Relaxed structures from a DFT study of interstitial Cr at the perfect 60° dislocation in Si (Fd-3m)

They can include metastable forms and reference structures, such as a clean host or a free molecule. Learned potentials proposed many of the starting structures, and made any amorphous part.

The defect in the dipole's cell (CrSi576, net moment 4 μB), relaxed in r2SCAN:
577
Lattice="18.2425 -18.9558 -1.0481 21.6862 18.9558 0.6063 0 0 15.3992" pbc="T T T"
Si 23.825 -0.402 -0.187
Si 25.957 0.466 -0.213
Si 17.624 -2.762 -0.062
Si 19.83 -16.199 0.009
Si 22.111 -15.396 0.021
Si 20.049 -6.721 0.05
Si 22.261 -5.924 0.048
Si 15.474 -3.598 0.006
Si 22.105 -3.559 -0.034
Si 24.314 -2.739 -0.016
Si 15.494 -15.435 0.068
Si 15.646 -13.084 0.134
Si 22.279 -13.03 0.071
Si 24.55 -12.268 0.111
Si 17.851 -12.249 0.088
Si 17.894 -9.89 0.106
Si 24.595 -9.875 0.108
Si 20.104 -9.084 0.081
Si 13.498 -6.834 0.144
Si 26.842 -6.654 0.122
Si 15.64 -5.951 0.086
Si 29.094 -3.316 0.141
Si 11.293 -3.178 0.142
Si 13.542 -9.153 0.174
Si 26.85 -9.078 0.167
Si 29.092 -5.769 0.187
Si 11.342 -9.883 0.34
Si 10.886 -0.929 0.329
Si 31.525 -2.646 0.36
Si 9.124 -6.14 0.481
Si 38.794 -0.429 0.514
Si 32.197 -0.335 0.476
Si 34.485 0.397 0.534
Si 6.908 -6.777 0.602
Si 9.137 -3.854 0.587
Si 34.959 2.729 0.73
Si 4.977 -2.741 0.755
Si 30.806 3.838 0.892
Si 33.033 6.766 0.877
Si 5.425 -0.406 0.968
Si 7.7 0.313 1.037
Si 1.139 0.417 0.973
Si 30.815 6.127 0.997
Si 29.04 0.919 1.074
Si 8.398 2.62 1.133
Si 28.597 9.873 1.137
Si 28.641 3.171 1.312
Si 10.839 3.288 1.34
Si 10.841 5.741 1.295
Si 26.438 6.824 1.323
Si 13.085 9.055 1.314
Si 26.397 9.143 1.302
Si 24.293 13.072 1.347
Si 17.675 5.91 1.431
Si 24.292 5.952 1.386
Si 13.092 6.63 1.359
Si 19.886 6.709 1.427
Si 19.833 9.072 1.399
Si 15.339 9.856 1.374
Si 22.042 9.881 1.373
Si 15.386 12.25 1.373
Si 22.087 12.24 1.394
Si 17.657 13.015 1.413
Si 24.443 15.424 1.417
Si 15.62 2.723 1.493
Si 22.306 2.751 1.536
Si 17.828 3.545 1.512
Si 24.449 3.602 1.457
Si 17.824 15.381 1.464
Si 20.104 16.187 1.476
Si 13.972 -0.459 1.673
Si 20.537 -0.414 1.724
Si 27.175 -0.315 1.731
Si 16.112 0.386 1.661
Si 22.714 0.409 1.726
Si 18.767 -15.396 1.945
Si 18.754 -3.568 1.879
Si 25.541 -3.503 1.942
Si 14.373 -2.809 1.925
Si 20.939 -2.761 1.868
Si 16.535 -16.242 1.97
Si 18.938 -13.037 2.002
Si 21.174 -12.234 1.996
Si 21.223 -9.867 2.006
Si 16.799 -9.098 2.036
Si 23.46 -9.079 2.023
Si 16.737 -6.744 2.011
Si 23.42 -6.7 1.985
Si 18.922 -5.928 1.967
Si 25.655 -5.888 2.023
Si 12.359 -3.906 2.046
Si 27.787 -2.624 2.004
Si 14.587 -12.263 2.067
Si 14.615 -9.926 2.095
Si 27.974 -9.925 2.111
Si 30.228 -6.628 2.136
Si 12.434 -6.189 2.122
Si 32.514 -5.889 2.247
Si 10.24 -9.161 2.304
Si 32.638 -3.505 2.287
Si 34.98 -2.768 2.35
Si 31.151 0.725 2.325
Si 10.227 -6.861 2.366
Si 35.506 -0.441 2.44
Si 8.117 -2.948 2.547
Si 37.77 0.38 2.456
Si 5.858 -5.957 2.551
Si 5.928 -3.63 2.648
Si 33.975 3.613 2.673
Si 10.84 -0.897 2.775
Si 31.764 2.949 2.767
Si 34.065 5.944 2.775
Si 2.182 -0.394 2.899
Si 4.468 0.412 2.937
Si 8.561 -0.666 2.958
Si 4.955 2.746 2.994
Si 29.726 6.834 2.972
Si 29.699 9.138 3.033
Si 7.298 3.467 3.059
Si 7.421 5.857 3.093
Si 27.557 6.066 3.23
Si 9.708 6.597 3.197
Si 11.961 9.896 3.221
Si 25.306 9.939 3.222
Si 12.147 2.623 3.321
Si 27.64 3.735 3.345
Si 14.284 5.873 3.305
Si 16.518 6.688 3.343
Si 23.187 6.735 3.313
Si 16.478 9.067 3.308
Si 23.133 9.089 3.291
Si 18.716 9.857 3.324
Si 18.766 12.224 3.335
Si 25.338 12.266 3.257
Si 21.003 13.03 3.33
Si 25.543 2.821 3.402
Si 14.394 3.491 3.383
Si 21.171 3.56 3.442
Si 21.005 5.919 3.359
Si 21.177 15.389 3.39
Si 23.418 16.226 3.371
Si 12.686 0.304 3.5
Si 18.99 2.747 3.458
Si 17.22 -0.425 3.628
Si 19.384 0.401 3.62
Si 23.906 -0.408 3.68
Si 26.059 0.504 3.664
Cr 28.713 0.867 3.72
Si 22.106 -3.555 3.815
Si 17.633 -2.767 3.795
Si 24.327 -2.75 3.84
Si 19.831 -16.195 3.86
Si 15.484 -15.432 3.902
Si 22.108 -15.388 3.87
Si 22.278 -13.025 3.92
Si 17.85 -12.25 3.935
Si 20.105 -9.083 3.929
Si 20.05 -6.719 3.896
Si 15.64 -5.956 3.941
Si 22.264 -5.923 3.897
Si 15.485 -3.602 3.851
Si 11.215 -2.998 3.856
Si 15.642 -13.078 3.972
Si 24.549 -12.264 3.958
Si 17.893 -9.89 3.954
Si 24.595 -9.873 3.956
Si 26.85 -9.079 4.016
Si 13.512 -6.871 4.049
Si 26.84 -6.655 3.971
Si 29.09 -5.773 4.032
Si 29.088 -3.321 3.986
Si 13.549 -9.181 4.053
Si 11.342 -9.901 4.197
Si 31.508 -2.65 4.196
Si 32.089 -0.32 4.242
Si 9.133 -6.095 4.319
Si 34.429 0.408 4.334
Si 6.918 -6.752 4.444
Si 9.128 -3.796 4.412
Si 38.804 -0.435 4.368
Si 5.002 -2.742 4.621
Si 34.943 2.731 4.565
Si 33.03 6.746 4.737
Si 1.126 0.424 4.817
Si 30.826 3.803 4.772
Si 5.525 -0.418 4.859
Si 30.813 6.101 4.864
Si 7.87 0.292 4.975
Si 8.43 2.627 4.993
Si 28.599 9.895 4.982
Si 10.847 5.745 5.15
Si 26.427 6.858 5.125
Si 26.394 9.171 5.123
Si 10.854 3.295 5.199
Si 24.295 5.952 5.233
Si 13.095 6.632 5.21
Si 13.087 9.055 5.166
Si 15.34 9.854 5.226
Si 22.043 9.881 5.225
Si 15.388 12.245 5.226
Si 22.089 12.241 5.246
Si 24.299 13.069 5.208
Si 15.609 2.723 5.341
Si 28.742 3.001 5.311
Si 24.437 3.598 5.322
Si 17.671 5.906 5.282
Si 19.884 6.706 5.281
Si 19.832 9.071 5.251
Si 17.658 13.01 5.263
Si 17.827 15.374 5.314
Si 24.459 15.424 5.281
Si 20.103 16.184 5.324
Si 22.295 2.754 5.379
Si 17.824 3.539 5.363
Si 13.84 -0.504 5.496
Si 16.008 0.375 5.496
Si 20.549 -0.416 5.555
Si 22.712 0.412 5.551
Si 18.758 -3.572 5.733
Si 20.942 -2.762 5.719
Si 27.262 -0.355 5.682
Si 16.521 -16.236 5.813
Si 18.76 -15.399 5.794
Si 21.172 -12.237 5.848
Si 23.416 -6.706 5.836
Si 18.93 -5.93 5.818
Si 12.287 -3.738 5.81
Si 25.541 -3.516 5.801
Si 14.374 -2.812 5.763
Si 18.934 -13.04 5.852
Si 14.606 -12.277 5.924
Si 21.22 -9.87 5.856
Si 16.805 -9.095 5.887
Si 23.458 -9.084 5.873
Si 16.746 -6.741 5.862
Si 12.385 -6.063 5.938
Si 25.652 -5.898 5.876
Si 27.796 -2.668 5.87
Si 14.633 -9.951 5.955
Si 27.975 -9.92 5.961
Si 30.229 -6.621 5.986
Si 10.242 -9.144 6.145
Si 32.514 -5.878 6.092
Si 32.641 -3.488 6.13
Si 10.218 -6.841 6.205
Si 34.982 -2.762 6.192
Si 35.473 -0.43 6.258
Si 37.754 0.385 6.289
Si 31.405 0.654 6.251
Si 5.875 -5.953 6.407
Si 8.177 -2.948 6.421
Si 29.125 0.871 6.434
Si 5.971 -3.621 6.512
Si 34.019 3.621 6.537
Si 31.828 2.943 6.638
Si 34.084 5.948 6.631
Si 2.162 -0.39 6.728
Si 4.428 0.424 6.746
Si 4.954 2.752 6.835
Si 29.715 6.853 6.816
Si 8.761 -0.723 6.916
Si 7.298 3.483 6.9
Si 7.42 5.868 6.938
Si 29.701 9.154 6.875
Si 27.512 6.164 7.045
Si 9.708 6.604 7.046
Si 27.566 3.876 7.128
Si 23.138 9.089 7.142
Si 11.962 9.901 7.07
Si 25.323 9.915 7.081
Si 25.355 12.253 7.112
Si 12.149 2.591 7.18
Si 25.55 2.795 7.241
Si 14.39 3.481 7.236
Si 14.28 5.866 7.157
Si 21.013 5.916 7.21
Si 16.514 6.683 7.194
Si 23.197 6.736 7.165
Si 16.476 9.062 7.159
Si 18.713 9.854 7.174
Si 18.763 12.221 7.186
Si 20.999 13.027 7.18
Si 21.169 15.386 7.238
Si 23.403 16.23 7.213
Si 18.994 2.746 7.309
Si 21.177 3.556 7.297
Si 17.218 -0.42 7.444
Si 12.748 0.277 7.425
Si 23.832 -0.406 7.51
Si 19.395 0.399 7.451
Si 25.97 0.453 7.499
Si 17.624 -2.762 7.638
Si 19.83 -16.199 7.709
Si 22.111 -15.396 7.721
Si 20.049 -6.722 7.75
Si 22.261 -5.926 7.748
Si 15.474 -3.598 7.705
Si 22.104 -3.561 7.666
Si 24.315 -2.744 7.687
Si 15.498 -15.434 7.767
Si 15.648 -13.083 7.834
Si 22.279 -13.03 7.77
Si 24.55 -12.268 7.811
Si 17.852 -12.249 7.788
Si 17.894 -9.89 7.805
Si 24.596 -9.875 7.808
Si 20.104 -9.084 7.781
Si 13.498 -6.833 7.844
Si 26.844 -6.654 7.823
Si 15.64 -5.951 7.785
Si 11.292 -3.178 7.842
Si 13.544 -9.151 7.873
Si 26.851 -9.078 7.867
Si 29.097 -5.77 7.889
Si 29.105 -3.318 7.85
Si 11.344 -9.881 8.041
Si 10.885 -0.929 8.029
Si 31.54 -2.64 8.057
Si 9.124 -6.14 8.181
Si 38.797 -0.429 8.214
Si 32.248 -0.335 8.172
Si 34.519 0.394 8.226
Si 6.908 -6.778 8.302
Si 9.136 -3.854 8.287
Si 34.966 2.728 8.43
Si 4.976 -2.741 8.454
Si 30.806 3.845 8.596
Si 33.035 6.769 8.579
Si 5.423 -0.406 8.668
Si 7.699 0.313 8.737
Si 1.14 0.418 8.673
Si 30.818 6.131 8.7
Si 8.397 2.621 8.832
Si 28.596 9.871 8.838
Si 29.058 0.907 8.892
Si 28.651 3.159 9.026
Si 10.839 3.288 9.04
Si 10.841 5.741 8.995
Si 26.441 6.816 9.022
Si 13.085 9.056 9.015
Si 26.398 9.137 8.999
Si 24.293 13.073 9.046
Si 17.675 5.91 9.131
Si 24.297 5.94 9.087
Si 13.092 6.631 9.059
Si 19.886 6.709 9.128
Si 19.833 9.072 9.099
Si 15.339 9.857 9.073
Si 22.042 9.881 9.073
Si 15.387 12.25 9.073
Si 22.087 12.241 9.093
Si 17.657 13.015 9.113
Si 24.442 15.425 9.117
Si 15.62 2.723 9.193
Si 22.308 2.747 9.236
Si 17.828 3.545 9.212
Si 24.456 3.586 9.167
Si 17.826 15.381 9.164
Si 20.105 16.188 9.175
Si 13.973 -0.459 9.372
Si 20.541 -0.415 9.421
Si 27.187 -0.305 9.449
Si 16.112 0.386 9.361
Si 22.72 0.405 9.426
Si 18.767 -15.396 9.646
Si 18.754 -3.569 9.579
Si 25.544 -3.503 9.644
Si 14.373 -2.809 9.625
Si 20.939 -2.762 9.568
Si 16.535 -16.241 9.67
Si 18.939 -13.037 9.702
Si 21.175 -12.234 9.696
Si 21.223 -9.868 9.706
Si 16.799 -9.098 9.736
Si 23.46 -9.079 9.722
Si 16.737 -6.745 9.711
Si 23.42 -6.701 9.685
Si 18.922 -5.928 9.666
Si 25.655 -5.887 9.723
Si 12.359 -3.906 9.746
Si 27.786 -2.618 9.702
Si 14.587 -12.264 9.767
Si 14.615 -9.926 9.794
Si 27.974 -9.925 9.811
Si 30.229 -6.628 9.839
Si 12.434 -6.189 9.822
Si 32.515 -5.888 9.946
Si 10.239 -9.161 10.004
Si 32.64 -3.503 9.988
Si 34.982 -2.768 10.05
Si 31.186 0.709 9.989
Si 10.227 -6.861 10.065
Si 35.513 -0.441 10.144
Si 8.117 -2.948 10.247
Si 37.774 0.38 10.159
Si 5.858 -5.957 10.25
Si 5.927 -3.63 10.347
Si 33.972 3.611 10.371
Si 10.84 -0.897 10.475
Si 31.766 2.937 10.461
Si 34.066 5.942 10.474
Si 2.179 -0.394 10.601
Si 4.466 0.412 10.638
Si 8.561 -0.666 10.657
Si 4.954 2.746 10.694
Si 29.722 6.832 10.674
Si 29.699 9.136 10.734
Si 7.298 3.467 10.759
Si 7.421 5.857 10.793
Si 27.553 6.058 10.931
Si 9.708 6.597 10.897
Si 11.961 9.896 10.922
Si 25.307 9.938 10.919
Si 12.147 2.623 11.021
Si 27.643 3.734 11.049
Si 14.284 5.874 11.004
Si 16.518 6.689 11.043
Si 23.189 6.732 11.011
Si 16.478 9.068 11.008
Si 23.134 9.086 10.989
Si 18.716 9.857 11.024
Si 18.765 12.225 11.035
Si 25.338 12.266 10.955
Si 21.003 13.031 11.029
Si 25.56 2.799 11.107
Si 14.394 3.491 11.082
Si 21.174 3.558 11.141
Si 21.007 5.917 11.058
Si 21.176 15.391 11.09
Si 23.417 16.226 11.071
Si 12.686 0.304 11.2
Si 18.992 2.746 11.158
Si 17.222 -0.425 11.327
Si 19.387 0.4 11.319
Si 23.922 -0.394 11.377
Si 26.086 0.49 11.371
Si 22.107 -3.556 11.514
Si 17.633 -2.767 11.494
Si 24.323 -2.742 11.537
Si 19.83 -16.195 11.561
Si 15.481 -15.434 11.602
Si 22.107 -15.389 11.571
Si 22.277 -13.025 11.62
Si 17.849 -12.251 11.635
Si 20.104 -9.084 11.629
Si 20.05 -6.719 11.596
Si 15.64 -5.957 11.641
Si 22.263 -5.922 11.596
Si 15.486 -3.602 11.55
Si 11.215 -2.998 11.556
Si 15.641 -13.08 11.672
Si 24.548 -12.264 11.658
Si 17.893 -9.891 11.654
Si 24.595 -9.873 11.656
Si 26.849 -9.078 11.716
Si 13.511 -6.872 11.748
Si 26.84 -6.654 11.67
Si 29.089 -5.768 11.732
Si 29.083 -3.317 11.684
Si 13.547 -9.183 11.753
Si 11.341 -9.904 11.896
Si 31.505 -2.647 11.894
Si 32.078 -0.316 11.924
Si 9.133 -6.094 12.018
Si 34.417 0.404 12.031
Si 6.918 -6.751 12.144
Si 9.129 -3.795 12.111
Si 38.8 -0.434 12.074
Si 5.002 -2.742 12.321
Si 34.939 2.728 12.262
Si 33.025 6.743 12.435
Si 1.123 0.424 12.521
Si 30.815 3.788 12.466
Si 5.525 -0.417 12.558
Si 30.81 6.087 12.56
Si 7.87 0.292 12.674
Si 8.43 2.627 12.693
Si 28.6 9.895 12.682
Si 10.847 5.745 12.85
Si 26.425 6.864 12.821
Si 26.393 9.175 12.822
Si 10.854 3.296 12.899
Si 24.296 5.951 12.931
Si 13.096 6.632 12.91
Si 13.087 9.056 12.866
Si 19.833 9.071 12.95
Si 15.34 9.856 12.926
Si 22.043 9.882 12.922
Si 15.387 12.247 12.927
Si 22.089 12.242 12.945
Si 24.299 13.068 12.906
Si 15.61 2.723 13.04
Si 28.723 2.996 12.995
Si 24.445 3.596 13.015
Si 17.672 5.906 12.981
Si 19.885 6.706 12.98
Si 17.657 13.012 12.964
Si 17.826 15.375 13.017
Si 24.459 15.423 12.98
Si 20.102 16.185 13.026
Si 22.301 2.754 13.079
Si 17.825 3.539 13.062
Si 13.841 -0.504 13.195
Si 16.009 0.375 13.195
Si 22.714 0.411 13.245
Si 20.551 -0.415 13.255
Si 18.759 -3.572 13.432
Si 20.942 -2.761 13.417
Si 27.24 -0.331 13.365
Si 16.517 -16.237 13.514
Si 18.757 -15.4 13.495
Si 21.171 -12.237 13.547
Si 23.416 -6.705 13.535
Si 18.93 -5.93 13.517
Si 12.287 -3.738 13.509
Si 25.538 -3.512 13.495
Si 14.375 -2.812 13.462
Si 18.933 -13.041 13.552
Si 14.603 -12.278 13.622
Si 21.22 -9.87 13.556
Si 16.804 -9.096 13.586
Si 23.458 -9.084 13.573
Si 16.746 -6.742 13.561
Si 12.386 -6.063 13.638
Si 25.651 -5.894 13.575
Si 27.785 -2.648 13.56
Si 14.632 -9.952 13.654
Si 27.975 -9.92 13.66
Si 30.227 -6.619 13.685
Si 10.243 -9.143 13.844
Si 32.512 -5.876 13.794
Si 32.635 -3.485 13.83
Si 10.219 -6.84 13.905
Si 34.976 -2.761 13.894
Si 31.383 0.652 13.937
Si 35.451 -0.426 13.963
Si 37.74 0.385 13.995
Si 29.099 0.88 14.023
Si 5.876 -5.952 14.106
Si 8.178 -2.948 14.121
Si 5.972 -3.621 14.211
Si 34.014 3.618 14.234
Si 31.825 2.937 14.331
Si 34.082 5.946 14.328
Si 2.163 -0.391 14.429
Si 4.429 0.424 14.446
Si 4.954 2.752 14.535
Si 29.715 6.854 14.511
Si 8.762 -0.723 14.615
Si 7.298 3.483 14.6
Si 7.421 5.868 14.637
Si 29.703 9.154 14.574
Si 27.508 6.183 14.746
Si 9.708 6.604 14.745
Si 27.575 3.9 14.806
Si 23.138 9.092 14.84
Si 11.961 9.902 14.77
Si 25.323 9.917 14.78
Si 25.355 12.255 14.812
Si 12.149 2.591 14.879
Si 25.559 2.812 14.942
Si 14.39 3.481 14.935
Si 14.281 5.865 14.857
Si 21.013 5.917 14.909
Si 16.514 6.683 14.893
Si 23.195 6.739 14.86
Si 16.477 9.063 14.858
Si 18.713 9.854 14.874
Si 18.763 12.221 14.886
Si 20.999 13.027 14.879
Si 21.169 15.386 14.938
Si 23.403 16.229 14.913
Si 18.994 2.747 15.008
Si 21.178 3.556 14.993
Si 17.219 -0.42 15.144
Si 12.749 0.277 15.124
Si 19.395 0.4 15.15
